Relaxed surfaces of AgB3O5 (P-62c)

Miller indices refer to the conventional cell with roughly a = 9.2 Å, c = 9.6 Å. A slab's termination, or an adsorbate's site, needn't be the most stable one. Unless it was free, the lattice is the bulk crystal's, which may come from another functional.

A (10-13) slab (24 Ag, 72 B and 120 O atoms), relaxed in r2SCAN with the first 79 atoms held:
216
Lattice="9.139 0 0 4.5695 25.6115 0 0 0 26.3581" pbc="T T F"
O 2.322 8.389 11.13
O 7.764 21.215 11.122
B 7.418 24.404 11.11
Ag 1.178 1.707 11.243
Ag 5.748 14.628 11.196
O 4.344 21.054 11.187
O 7.042 8.027 11.277
B 7.21 17.654 11.284
B 10.583 20.715 11.324
O 2.351 4.484 11.436
O 8.363 23.517 11.464
B 3.65 4.166 11.56
B 8.176 19.943 11.636
O 3.793 10.177 11.681
O 9.601 19.748 11.715
O 6.973 0.12 11.885
B 11.988 16.178 11.881
B 2.849 9.294 12.042
O 8.902 12.736 11.961
Ag 11.352 12.736 11.961
O 6.973 25.352 12.038
O 9.601 5.724 12.208
O 3.793 15.295 12.242
B 8.176 5.529 12.287
B 12.789 21.305 12.363
O 8.363 1.955 12.459
O 11.49 20.988 12.487
B 1.444 4.757 12.599
B 7.21 7.817 12.639
O 7.042 17.445 12.646
O 4.344 4.418 12.736
Ag 5.748 10.844 12.727
Ag 10.317 23.765 12.68
B 7.418 1.068 12.813
O 7.764 4.257 12.801
O 11.461 17.083 12.793
O 7.564 19.742 12.991
O 0.913 3.515 13.101
O 7.564 6.615 13.121
B 8.22 13.08 13.134
B 8.658 3.21 13.224
O 6.921 12.765 13.265
O 2.403 9.257 13.368
O 4.333 21.873 13.445
Ag 6.782 21.873 13.445
B 7.21 25.203 13.41
O 6.973 8.877 13.522
B 7.21 18.542 13.48
O 2.351 5.369 13.625
B 4.089 14.924 13.666
B 3.65 5.054 13.756
O 2.994 11.519 13.769
O 5.483 14.619 13.789
O 7.564 24.004 13.899
O 6.891 1.051 14.097
O 3.194 13.877 14.089
B 11.988 17.066 14.077
O 2.473 0.69 14.243
Ag 10.317 7.291 14.163
O 8.914 13.717 14.154
Ag 10.317 19.981 14.21
B 2.64 10.317 14.251
B 6.014 13.377 14.291
O 3.793 16.18 14.431
O 11.49 22.758 14.403
B 12.789 22.44 14.527
O 8.363 2.84 14.647
B 3.606 12.605 14.603
O 5.032 12.411 14.682
B 7.418 8.841 14.848
O 4.333 5.398 14.928
Ag 6.782 5.398 14.928
O 6.973 18.394 14.852
B 7.418 1.956 15.009
O 11.542 18.014 15.005
O 8.363 7.957 15.209
O 9.601 23.998 15.175
B 8.22 13.968 15.33
B 8.176 23.803 15.253
O 5.473 3.525 5.874
O 11.399 13.784 6.684
B 5.299 3.367 7.062
O 12.209 18.597 7.32
B 11.535 14.782 7.389
O 11.746 23.995 7.468
O 8.022 5.293 7.79
O 8.143 0.527 7.864
Ag 11.204 11.876 7.929
B 8.611 4.035 7.995
O 9.363 10.662 8.045
O 7.892 2.933 8.098
O 0.857 4.061 8.216
O 11.713 15.767 8.22
B 3.668 19.21 8.18
Ag 8.014 9.111 8.298
Ag 10.128 23.144 8.344
B 12.146 24.954 8.277
O 5.086 3.295 8.362
B 8.265 6.458 8.398
O 6.099 22.526 8.448
B 9.608 7.569 8.515
O 7.166 11.27 8.532
B 8.354 1.628 8.682
B 1.444 2.875 8.675
B 8.514 11.532 8.715
O 2.803 2.902 8.829
O 1.638 7.966 8.893
O 0.713 1.803 8.984
Ag 6.716 20.496 9.045
O 7.208 7.149 9.063
O 5.343 12.869 9.117
O 4.344 19.834 9.134
B 7.011 23.165 9.122
B 4.017 3.283 9.219
O 3.22 9.676 9.325
O 8.324 22.578 9.27
B 2.881 15.414 9.545
B 6.208 11.695 9.596
O 9.025 12.452 9.564
B 4.108 12.984 9.601
O 9.287 16.035 9.631
O 3.429 14.201 9.748
O 11.9 24.798 9.709
B 2.443 8.742 9.802
O 5.375 10.554 9.905
Ag 10.026 18.067 9.854
O 6.798 24.339 9.9
O 7.659 1.495 9.994
Ag 10.118 5.709 9.965
O 3.38 11.913 10.087
B 4.036 10.583 10.214
B 8.164 15.627 10.16
B 12.77 20.366 10.225
O 11.459 20.096 10.267
B 7.336 0.258 10.515
O 4.371 3.647 10.505
B 7.246 6.959 10.455
O 7.803 14.341 10.501
O 11.786 16.343 10.519
O 7.088 16.554 10.487
O 6.948 12.127 10.736
B 8.16 12.897 10.669
B 8.668 22.263 10.689
Ag 6.76 3.387 10.824
O 7.559 18.867 10.774
O 7.625 5.731 10.877
O 10.052 21.964 10.854
Ag 6.066 16.261 15.276
O 6.886 13.724 15.463
B 2.736 0.514 15.609
O 2.425 10.025 15.599
B 10.605 23.047 15.556
O 7.761 22.469 15.717
O 4.298 22.646 15.711
O 6.936 9.697 15.785
B 7.174 19.407 15.77
O 8.305 20.14 15.822
B 8.699 21.496 15.868
O 10.019 21.724 15.932
B 3.647 5.802 16.068
O 2.989 12.344 16.12
O 7.585 24.862 16.122
O 6.882 1.918 16.263
B 11.938 18.016 16.34
O 2.695 1.597 16.408
O 8.903 14.493 16.393
O 2.478 5.301 16.459
B 2.597 11.016 16.467
O 10.004 7.035 16.637
B 8.573 7.496 16.594
O 6.161 19.6 16.703
O 11.414 23.577 16.651
B 1.197 5.715 16.841
O 7.661 6.422 16.826
O 4.293 6.808 16.809
B 12.732 23.188 16.837
O 7.137 4.153 17.024
O 3.283 16.934 16.957
O 11.818 19.223 17.01
B 7.553 9.751 17.093
Ag 10.355 25.547 17.121
B 7.368 2.82 17.254
O 9.477 4.823 17.345
O 7.254 15.937 17.348
O 8.393 8.668 17.447
B 3.378 1.871 17.619
B 3.065 12.434 17.581
Ag 6.536 12.602 17.625
B 8.277 14.957 17.555
Ag 6.261 23.807 17.606
B 7.909 5.243 17.657
B 6.247 20.464 17.693
B 3.771 7.486 17.794
O 2.57 11.147 17.837
O 7.4 10.745 17.92
B 6.024 15.897 17.922
O 4.534 1.329 17.983
O 4.198 23.291 18.019
O 5.414 14.621 18.103
O 5.324 17.003 18.193
O 8.053 2.302 18.27
Ag 0.841 2.898 18.313
B 3.876 16.999 18.291
B 12.274 19.27 18.318
O 3.441 13.371 18.41
O 2.818 2.764 18.47
B 4.105 14.593 18.491
Ag 10.234 8.83 18.639
O 6.445 21.288 18.576
O 3.258 8.172 18.67
O 8.57 14.601 18.786
Ag 12.84 21.265 18.787
O 7.755 5.457 18.982
O 3.451 15.683 18.95
O 3.421 18.165 19.02
Ag 10.482 15.25 19.113

A (11-23) slab (24 Ag, 72 B and 120 O atoms), relaxed in r2SCAN with the first 82 atoms held:
216
Lattice="15.8293 0 0 7.9146 16.7361 0 0 0 24.7087" pbc="T T F"
O 6.593 0.009 10.392
O 15.368 14.521 10.509
O 10.182 1.701 10.649
B 15.709 1.82 10.57
O 15.569 8.011 10.649
O 15.829 12.198 10.646
Ag 7.915 3.695 10.741
B 20.643 14.282 10.671
O 16.89 16.376 10.651
B 11.136 14.111 10.791
O 4.162 3.539 10.85
O 11.667 3.539 10.85
B 16.941 7.673 10.885
O 21.938 13.994 10.878
B 15.551 15.941 10.955
O 8.376 9.379 11.132
B 14.439 7.278 11.162
O 7.827 7.069 11.308
B 18.93 9.144 11.301
O 10.182 13.339 11.336
B 15.709 13.455 11.251
B 12.608 8.973 11.421
O 17.635 8.852 11.501
Ag 5.874 11.039 11.458
Ag 9.956 11.039 11.458
O 19.938 15.098 11.545
O 11.633 15.222 11.459
O 17.151 6.506 11.703
O 16.291 4.281 11.819
B 8.035 8.317 11.88
O 15.829 1.958 11.957
B 11.016 4.042 11.982
O 14.768 6.136 11.961
O 13.562 8.197 11.959
O 8.175 14.508 11.959
B 4.693 3.871 12.102
Ag 15.829 10.192 12.052
O 9.72 3.754 12.188
O 12.077 10.036 12.161
O 19.582 10.036 12.161
B 6.803 14.17 12.196
B 16.108 5.701 12.266
O 15.368 15.875 12.443
B 9.305 13.775 12.472
O 5.648 3.1 12.647
B 15.95 3.215 12.561
O 15.917 13.565 12.619
B 20.643 15.641 12.612
B 11.136 15.47 12.731
Ag 5.874 0.799 12.769
Ag 9.956 0.799 12.769
O 4.196 4.983 12.769
O 21.938 15.348 12.812
O 11.721 4.859 12.856
O 6.593 13.002 13.013
O 7.453 10.778 13.13
B 15.709 14.813 13.191
O 7.654 4.268 13.27
O 7.915 8.455 13.268
B 12.728 10.539 13.292
O 8.976 12.633 13.272
O 10.182 14.694 13.27
B 19.051 10.368 13.412
Ag 7.915 16.688 13.362
B 9.026 3.931 13.506
O 14.024 10.251 13.499
O 11.667 16.532 13.471
O 19.992 16.532 13.471
B 7.636 12.198 13.577
B 6.525 3.535 13.783
O 16.291 5.636 13.753
O 15.742 3.326 13.93
B 11.016 5.401 13.922
B 7.794 9.712 13.872
B 4.693 5.23 14.042
O 18.096 9.597 13.957
O 9.72 5.109 14.122
Ag 13.788 7.296 14.08
Ag 17.87 7.296 14.08
O 19.548 11.479 14.08
O 12.023 11.355 14.167
O 9.236 2.763 14.324
O 17.138 6.446 6.009
O 13.884 6.81 6.243
B 18.224 5.995 6.349
O 3.614 5.615 6.637
Ag 15.938 7.993 7.05
B 13.13 7.194 7.125
O 6.23 10.38 7.272
O 2.543 1.595 7.457
Ag 6.226 8.368 7.579
O 19.416 12.925 7.6
B 4.363 6.218 7.652
O 5.693 5.92 7.797
O 12.091 12.154 7.95
O 15.01 2.145 7.969
B 3.281 2.416 7.977
O 16.464 4.111 8.052
O 12.333 7.668 8.06
Ag 14.075 12.986 8.109
Ag 18.151 14.596 8.124
O 13.35 0.412 8.22
B 15.997 9.669 8.176
Ag 11.31 10.113 8.26
O 3.836 7.23 8.353
O 7.553 12.069 8.397
O 16.263 12.999 8.351
O 18.881 16.64 8.364
B 12.017 0.686 8.52
B 16.038 2.927 8.501
O 4.035 3.345 8.501
B 6.399 11.072 8.473
B 8.81 11.665 8.64
O 9.817 12.62 8.563
B 14.347 1.208 8.718
B 11.192 12.83 8.682
B 20.171 12.779 8.689
B 6.398 5.346 8.861
Ag 15.224 5.623 8.851
O 16.143 10.661 8.923
O 21.059 11.785 8.991
O 11.923 2.016 9.066
O 8.103 8.148 9.135
O 9.113 10.374 9.065
O 7.601 5.881 9.248
B 16.084 12.092 9.273
B 12.729 7.707 9.418
B 18.943 7.738 9.423
O 5.988 4.284 9.54
Ag 7.961 14.149 9.521
O 8.074 1.627 9.573
O 5.636 1.966 9.623
O 17.659 7.39 9.572
O 6.753 10.095 9.565
O 11.644 13.81 9.558
O 16.554 2.484 9.75
B 4.963 3.228 9.651
B 8.062 9.513 9.701
O 19.898 13.725 9.693
B 6.733 1.223 9.828
O 13.63 6.862 9.899
B 7.859 7.062 9.916
O 14.698 1.047 10.068
Ag 17.947 4.648 10.089
O 12.137 8.73 10.134
B 9.124 0.921 10.181
B 11.254 2.425 10.151
O 19.631 8.591 10.253
B 3.048 0.401 14.538
O 6.893 2.322 14.543
B 15.767 4.604 14.451
O 4.85 8.685 14.506
B 8.194 1.943 14.588
O 5.673 4.456 14.605
O 16.048 10.683 14.596
O 15.758 15.013 14.568
O 4.22 6.355 14.668
O 1.782 0.021 14.807
O 8.502 0.584 14.794
O 11.814 6.153 14.79
B 14.737 10.264 14.828
B 20.424 16.656 14.812
B 4.969 7.524 15.004
B 17.245 10.064 15.111
O 7.503 12.166 15.055
B 15.658 16.249 15.139
O 7.937 9.817 15.236
O 3.651 1.387 15.262
B 12.758 11.686 15.282
B 18.937 11.781 15.253
Ag 9.643 13.646 15.349
O 21.449 15.932 15.302
O 14.651 8.909 15.424
O 11.819 0.794 15.599
O 15.476 0.519 15.704
O 15.132 4.779 15.679
O 13.914 11.174 15.675
B 7.538 11.019 15.817
B 15.773 8.298 15.942
O 16.982 8.886 15.936
O 18.002 11.069 15.875
O 19.207 13.056 15.876
B 1.067 0.506 16.045
B 2.848 2.196 16.146
B 12.119 5.936 16.149
O 5.935 7.232 16.079
O 12.275 12.771 16.12
B 14.732 6.033 16.188
O 14.743 16.376 16.193
B 22.295 16.493 16.334
O 1.536 1.835 16.36
O 15.681 6.983 16.383
Ag 9.137 5.193 16.489
O 13.428 6.216 16.523
Ag 14.932 2.621 16.605
B 6.474 6.207 16.586
B 18.209 13.448 16.611
O 3.35 3.284 16.702
B 13.23 13.262 16.828
B 6.548 0.694 16.92
B 12.305 1.041 16.912
Ag 5.366 3.666 16.859
O 11.217 5.572 17.054
O 7.191 11.175 17.115
O 9.269 16.304 17.118
O 13.624 0.685 17.187
O 7.049 5.256 17.175
Ag 6.869 13.194 17.165
O 22.879 15.372 17.161
Ag 15.153 13.651 17.279
O 17.285 13.92 17.282
B 8.445 15.249 17.258
O 8.902 13.969 17.401
Ag 11.348 3.565 17.51
O 6.309 1.637 17.656
O 11.527 1.607 17.83

A (11-23) slab (24 Ag, 72 B and 120 O atoms), relaxed in r2SCAN with the first 81 atoms held:
216
Lattice="15.8293 0 0 7.9146 16.7361 0 0 0 24.9742" pbc="T T F"
O 10.182 1.701 10.619
O 15.569 8.011 10.619
O 15.829 12.198 10.617
B 20.643 14.282 10.641
O 16.89 16.376 10.621
Ag 7.915 3.695 10.711
O 4.162 3.539 10.82
O 11.667 3.539 10.82
O 21.938 13.994 10.848
B 11.136 14.111 10.761
B 16.941 7.673 10.855
B 15.551 15.941 10.926
B 14.439 7.278 11.132
O 8.376 9.379 11.102
B 15.709 13.455 11.221
O 7.827 7.069 11.279
B 18.93 9.144 11.271
O 10.182 13.339 11.306
B 12.608 8.973 11.391
Ag 5.874 11.039 11.429
Ag 9.956 11.039 11.429
O 11.633 15.222 11.429
O 17.635 8.852 11.471
O 19.938 15.098 11.516
O 17.151 6.506 11.673
O 16.291 4.281 11.79
O 15.829 1.958 11.927
O 14.768 6.136 11.932
O 13.562 8.197 11.93
B 8.035 8.317 11.851
O 8.175 14.508 11.93
B 11.016 4.042 11.952
Ag 15.829 10.192 12.022
B 4.693 3.871 12.072
O 12.077 10.036 12.131
O 19.582 10.036 12.131
O 9.72 3.754 12.159
B 16.108 5.701 12.236
B 6.803 14.17 12.166
B 9.305 13.775 12.443
O 15.368 15.875 12.413
B 15.95 3.215 12.532
O 5.648 3.1 12.617
O 15.917 13.565 12.589
B 20.643 15.641 12.582
Ag 5.874 0.799 12.739
Ag 9.956 0.799 12.739
O 4.196 4.983 12.74
B 11.136 15.47 12.702
O 11.721 4.859 12.826
O 21.938 15.348 12.782
O 6.593 13.002 12.984
O 7.453 10.778 13.1
O 7.654 4.268 13.24
O 7.915 8.455 13.238
O 8.976 12.633 13.242
O 10.182 14.694 13.24
B 15.709 14.813 13.161
B 12.728 10.539 13.263
Ag 7.915 16.688 13.333
B 19.051 10.368 13.383
O 11.667 16.532 13.442
O 19.992 16.532 13.442
B 9.026 3.931 13.477
O 14.024 10.251 13.469
B 7.636 12.198 13.547
O 16.291 5.636 13.724
B 6.525 3.535 13.753
B 7.794 9.712 13.842
O 15.742 3.326 13.9
B 11.016 5.401 13.892
O 18.096 9.597 13.928
B 4.693 5.23 14.012
Ag 13.788 7.296 14.05
Ag 17.87 7.296 14.05
O 9.72 5.109 14.093
O 12.023 11.355 14.137
O 19.548 11.479 14.05
O 9.236 2.763 14.294
O 8.376 0.538 14.411
B 15.95 4.574 14.472
O 15.214 7.862 6.727
B 14.171 8.038 7.373
Ag 18.544 10.853 7.481
O 5.322 10.107 7.568
O 19.449 12.802 7.581
O 11.779 16.606 7.696
O 5.843 7.778 7.794
B 4.947 8.838 7.786
O 7.481 11.538 7.771
O 11.832 12.272 7.764
O 15.776 3.903 7.884
O 19.429 8.424 7.934
O 14.541 1.812 8.03
O 13.072 8.26 8.008
Ag 16.314 9.207 8.072
Ag 13.927 12.738 8.061
O 16.031 12.767 8.263
B 15.511 2.731 8.444
B 6.257 10.921 8.411
B 8.703 11.454 8.353
O 9.555 12.601 8.422
B 3.876 0.797 8.478
Ag 17.754 14.361 8.48
O 12.854 0.181 8.6
B 6.827 7.367 8.569
B 20.262 12.826 8.631
B 10.945 12.897 8.561
B 11.616 0.781 8.698
O 10.395 0.179 8.759
Ag 14.606 5.34 8.831
O 11.49 6.762 8.826
B 13.936 0.989 8.934
O 11.728 2.164 8.923
Ag 11.894 10.483 8.854
O 21.325 12.023 8.985
O 8.006 8.066 9.052
O 9.09 10.33 9.054
O 6.976 6.162 9.194
B 18.894 8.133 9.189
O 17.05 10.79 9.223
O 8.224 1.484 9.269
O 3.808 1.813 9.31
B 10.412 6.374 9.309
B 12.652 7.634 9.306
B 16.305 11.926 9.284
O 17.712 7.5 9.442
Ag 7.738 13.634 9.414
O 6.73 10.068 9.514
O 11.443 13.854 9.454
O 16.208 2.387 9.631
Ag 17.261 4.911 9.628
O 19.94 13.828 9.584
B 8.023 9.539 9.67
B 9.416 0.702 9.787
B 6.996 1.267 9.793
O 6.074 2.373 9.82
O 9.309 5.983 9.764
O 13.59 6.835 9.933
B 4.728 2.57 10.009
B 8.029 6.786 9.953
B 11.161 2.489 10.118
O 12.107 8.73 10.124
O 19.655 8.66 10.227
O 14.414 0.962 10.255
O 6.608 0.139 10.441
O 15.377 14.54 10.477
B 15.494 1.756 10.596
B 8.171 1.948 14.46
O 6.869 2.334 14.482
O 15.77 14.962 14.544
B 3.109 0.266 14.614
O 5.716 4.505 14.617
O 4.214 6.328 14.623
O 11.711 6.348 14.589
B 12.639 0.17 14.691
O 16.025 10.779 14.666
B 14.698 10.244 14.824
O 9.731 16.645 14.811
O 5.019 8.562 15.047
B 17.272 10.098 15.114
O 7.554 12.185 15.068
B 15.794 16.218 15.101
O 12.352 1.392 15.22
B 5.173 7.302 15.179
O 8.079 9.845 15.19
Ag 9.618 13.917 15.239
Ag 21.73 13.85 15.155
B 19.023 11.776 15.254
O 14.727 8.901 15.379
B 12.595 11.455 15.372
O 21.364 16.036 15.355
O 3.775 1.039 15.491
O 11.475 8.547 15.475
Ag 15.996 12.822 15.642
B 6.48 5.266 15.748
B 11.341 7.267 15.657
O 13.833 11.144 15.718
O 15.571 0.37 15.8
O 15.615 4.71 15.802
O 6.24 6.582 15.796
B 7.967 11.063 15.758
B 15.858 8.314 15.913
O 18.026 11.144 15.85
O 19.485 12.988 15.885
O 17.033 8.986 15.956
B 1.119 0.125 16.103
B 15.046 5.926 16.299
O 15.91 7.007 16.306
O 11.709 12.105 16.346
B 12.971 1.784 16.445
O 15.283 16.317 16.379
B 22.297 16.549 16.444
O 7.277 4.509 16.468
B 18.537 13.69 16.455
B 3.088 1.599 16.65
Ag 9.11 5.604 16.651
O 13.808 6.046 16.73
B 10.566 12.511 16.673
O 1.762 1.177 16.84
Ag 12.054 4.812 16.78
O 10.962 6.578 16.816
O 9.163 15.5 16.829
Ag 15.555 2.637 16.913
O 12.996 3.03 16.916
O 17.587 14.344 16.872
O 8.411 11.293 17.061
B 7.339 0.562 17.246
O 13.679 0.834 17.158
Ag 5.631 3.172 17.249
B 8.888 12.54 17.311
B 8.05 14.886 17.341
O 22.637 15.376 17.275
O 3.685 2.455 17.431
O 8.22 13.56 17.841
O 7.302 1.468 18.058

A (10-13) slab (24 Ag, 72 B and 120 O atoms), relaxed in r2SCAN with the first 81 atoms held:
216
Lattice="9.139 0 0 4.5695 25.6115 0 0 0 26.1016" pbc="T T F"
O 2.473 6.508 10.932
B 10.583 19.432 10.885
B 7.21 22.492 10.925
Ag 5.748 12.829 10.966
O 4.344 19.093 11.022
Ag 5.748 25.519 11.012
O 6.891 6.147 11.079
B 7.418 15.743 11.099
O 7.764 18.932 11.087
O 2.994 8.805 11.277
B 3.65 2.143 11.42
O 10.052 18.19 11.387
O 7.564 21.29 11.407
B 8.658 17.885 11.51
O 2.351 1.829 11.551
Ag 2.213 10.936 11.731
O 8.902 10.936 11.731
B 2.64 14.267 11.696
O 11.542 23.932 11.654
B 2.64 7.606 11.766
O 6.973 23.552 11.808
O 11.49 20.044 11.911
B 8.658 3.988 11.951
B 3.65 19.729 12.042
O 7.564 0.583 12.055
O 0.913 3.683 12.075
O 2.994 13.068 12.185
O 4.344 2.78 12.44
O 7.764 2.941 12.375
B 7.418 6.13 12.363
O 6.891 15.726 12.383
Ag 10.317 21.966 12.449
Ag 5.748 9.044 12.496
O 11.612 15.365 12.529
B 11.779 24.992 12.537
B 1.444 2.441 12.577
O 8.363 5.243 12.717
O 6.921 11.821 12.689
B 8.22 11.504 12.813
B 8.176 1.669 12.889
O 8.363 17.515 12.933
O 0.462 1.474 12.968
O 2.403 7.458 13.137
B 7.418 23.516 13.134
O 4.333 20.073 13.214
Ag 6.782 20.073 13.214
O 6.973 7.078 13.291
B 7.418 16.631 13.295
B 3.606 12.867 13.539
O 5.032 13.061 13.461
O 8.363 22.632 13.495
B 3.65 3.031 13.616
O 2.351 2.714 13.74
O 3.793 9.292 13.711
Ag 1.178 5.491 13.933
B 6.014 12.094 13.852
B 11.779 15.155 13.892
O 11.612 24.782 13.899
O 8.914 11.755 13.989
Ag 10.317 18.181 13.979
O 6.891 24.421 14.045
B 2.849 8.406 14.065
O 3.194 11.595 14.054
O 7.564 1.468 14.244
O 5.483 10.853 14.354
O 2.994 13.953 14.374
B 3.65 20.417 14.387
B 4.089 10.547 14.477
O 11.49 20.103 14.518
O 6.973 16.595 14.621
B 7.21 0.268 14.733
O 4.333 3.599 14.698
Ag 6.782 3.599 14.698
B 7.21 6.929 14.662
O 11.542 16.215 14.775
O 6.921 12.706 14.877
B 8.658 22.262 14.918
B 8.22 12.392 15.009
O 7.564 18.857 15.022
O 10.052 21.957 15.042
O 7.564 5.73 15.152
O 2.587 11.839 6.651
Ag 10.567 10.134 7.177
B 2.65 12.88 7.329
O 11.74 21.873 7.353
O 9.068 8.729 7.518
O 13.064 23.812 7.734
O 7.368 2.829 7.787
Ag 5.577 7.384 7.824
O 8.653 22.076 7.824
B 8.326 1.716 7.909
O 0.477 2.127 7.944
O 11.072 16.696 7.94
B 3.998 6.096 7.95
O 2.719 13.947 8.02
O 7.865 0.505 8.051
B 12.152 22.876 8.13
B 1.425 1.113 8.28
O 6.603 16.212 8.258
Ag 8.899 16.327 8.325
B 7.11 3.875 8.419
Ag 10.28 20.872 8.396
O 5.607 25.449 8.409
B 8.324 9.201 8.489
B 12.088 17.098 8.494
B 13.354 24.963 8.476
O 4.737 0.409 8.595
O 2.633 1.661 8.573
O 6.947 8.929 8.598
O 3.026 5.682 8.718
Ag 6.909 18.311 8.689
B 7.783 21.75 8.769
O 6.742 4.976 8.964
O 4.703 14.911 8.974
B 3.895 1.254 9.076
O 2.932 7.994 9.061
O 5.592 10.885 9.101
B 5.989 15.354 9.101
O 3.972 17.687 9.099
O 7.622 20.395 9.178
B 4.307 11.295 9.323
B 3.589 14.017 9.288
O 8.898 10.007 9.53
O 3.298 10.367 9.514
O 4.054 12.625 9.475
O 11.632 22.938 9.48
B 2.748 6.803 9.613
B 6.085 9.615 9.595
O 7.156 22.718 9.584
O 11.463 19.216 9.694
Ag 1.661 3.634 9.795
B 3.613 9.025 9.918
B 3.555 18.716 9.95
O 13.05 24.758 9.94
O 5.013 8.717 9.978
Ag 6.34 0.679 10.083
O 4.282 2.034 10.227
O 6.751 14.878 10.24
B 7.371 5.185 10.258
O 2.738 14.517 10.35
B 12.072 23.884 10.338
O 8.36 4.318 10.48
O 9.594 20.411 10.522
B 8.143 20.196 10.563
B 8.226 10.291 10.675
O 8.351 16.627 10.718
O 6.934 9.897 10.802
Ag 5.586 14.687 15.003
O 7.785 21.125 15.245
O 2.234 8.326 15.299
O 4.333 21.129 15.355
B 7.376 24.348 15.36
Ag 0.994 1.502 15.487
O 7.091 8.018 15.452
B 7.088 17.664 15.457
B 8.36 19.93 15.467
B 10.607 20.768 15.56
O 8.244 23.391 15.748
B 3.566 3.551 15.899
O 9.614 19.735 15.916
B 2.985 16.325 16.013
O 7.037 0.06 16.075
O 2.625 4.519 16.09
O 3.582 10.233 16.052
O 8.913 12.84 16.089
O 9.669 5.527 16.237
B 2.503 9.281 16.178
O 6.955 25.304 16.263
O 4.088 15.632 16.396
B 12.744 21.519 16.447
B 8.177 5.558 16.506
B 1.323 4.498 16.635
O 3.818 2.499 16.685
Ag 6.66 10.746 16.742
O 11.494 21.111 16.728
O 6.552 17.635 16.754
O 8.317 1.906 16.872
O 7.739 4.235 16.932
B 7.345 7.87 16.872
O 11.614 17.276 16.876
B 7.27 1.066 17.024
B 8.254 13.724 16.98
B 2.727 10.871 17.094
O 8.539 15.004 17.102
O 7.815 6.669 17.33
O 1.845 9.815 17.25
O 4.213 22.439 17.33
O 0.891 3.454 17.379
B 6.539 18.763 17.427
B 8.589 3.235 17.587
O 7.088 8.922 17.638
B 7.389 25.306 17.632
O 2.72 12.039 17.694
O 7.218 13.082 17.691
O 4.986 12.618 17.842
Ag 10.464 14.821 17.76
B 4.325 15.383 17.85
Ag 7.137 22.132 17.792
B 3.689 13 17.916
B 5.985 13.605 17.892
O 6.586 19.875 17.942
B 3.683 2.101 18.025
O 5.657 14.905 18.037
O 6.367 1.087 18.054
B 3.143 17.491 18.085
B 12.565 23.127 18.124
O 3.015 0.916 18.245
O 3.332 14.275 18.211
O 7.617 24.18 18.317
Ag 9.8 24.764 18.394
O 3.989 16.587 18.591
Ag 11.778 19.471 18.612
Ag 6.281 2.956 18.888
O 11.835 23.753 18.879
O 4.285 2.785 19.007
O 8.216 3.117 18.968
